Relaxed crystal structures

BaCd2P2 (P-3m1), relaxed in r2SCAN+rVV10:
{"group": "P-3m1", "cell": {"a": 4.402, "c": 7.553}, "sites": [["Ba", "1a", 0, 0, 0], ["Cd", "2d", "1/3", "2/3", 0.3695], ["P", "2d", "1/3", "2/3", 0.7336]]}

CaCd2P2 (P-3m1), relaxed in r2SCAN+rVV10:
{"group": "P-3m1", "cell": {"a": 4.27, "c": 6.999}, "sites": [["Ca", "1a", 0, 0, 0], ["Cd", "2d", "1/3", "2/3", 0.3622], ["P", "2d", "1/3", "2/3", 0.7602]]}

Ca3P2 (P-3m1), relaxed in r2SCAN:
{"group": "P-3m1", "cell": {"a": 4.67, "c": 7.017}, "sites": [["Ca", "1a", 0, 0, 0], ["Ca", "2d", "1/3", "2/3", 0.3401], ["P", "2d", "1/3", "2/3", 0.7698]]}

BaPb2P2 (P-3m1), relaxed in r2SCAN+rVV10:
{"group": "P-3m1", "cell": {"a": 4.21, "c": 10.003}, "sites": [["Ba", "1a", 0, 0, 0], ["Pb", "2d", "1/3", "2/3", 0.3454], ["P", "2d", "1/3", "2/3", 0.7935]]}

Na2ThP2 (P-3m1), relaxed in r2SCAN+rVV10:
{"group": "P-3m1", "cell": {"a": 4.372, "c": 7.342}, "sites": [["Th", "1a", 0, 0, 0], ["Na", "2d", "1/3", "2/3", 0.3799], ["P", "2d", "1/3", "2/3", 0.7936]]}

Li2ThP2 (P-3m1), relaxed in r2SCAN+rVV10:
{"group": "P-3m1", "cell": {"a": 4.193, "c": 6.759}, "sites": [["Th", "1a", 0, 0, 0], ["Li", "2d", "1/3", "2/3", 0.3819], ["P", "2d", "1/3", "2/3", 0.7624]]}
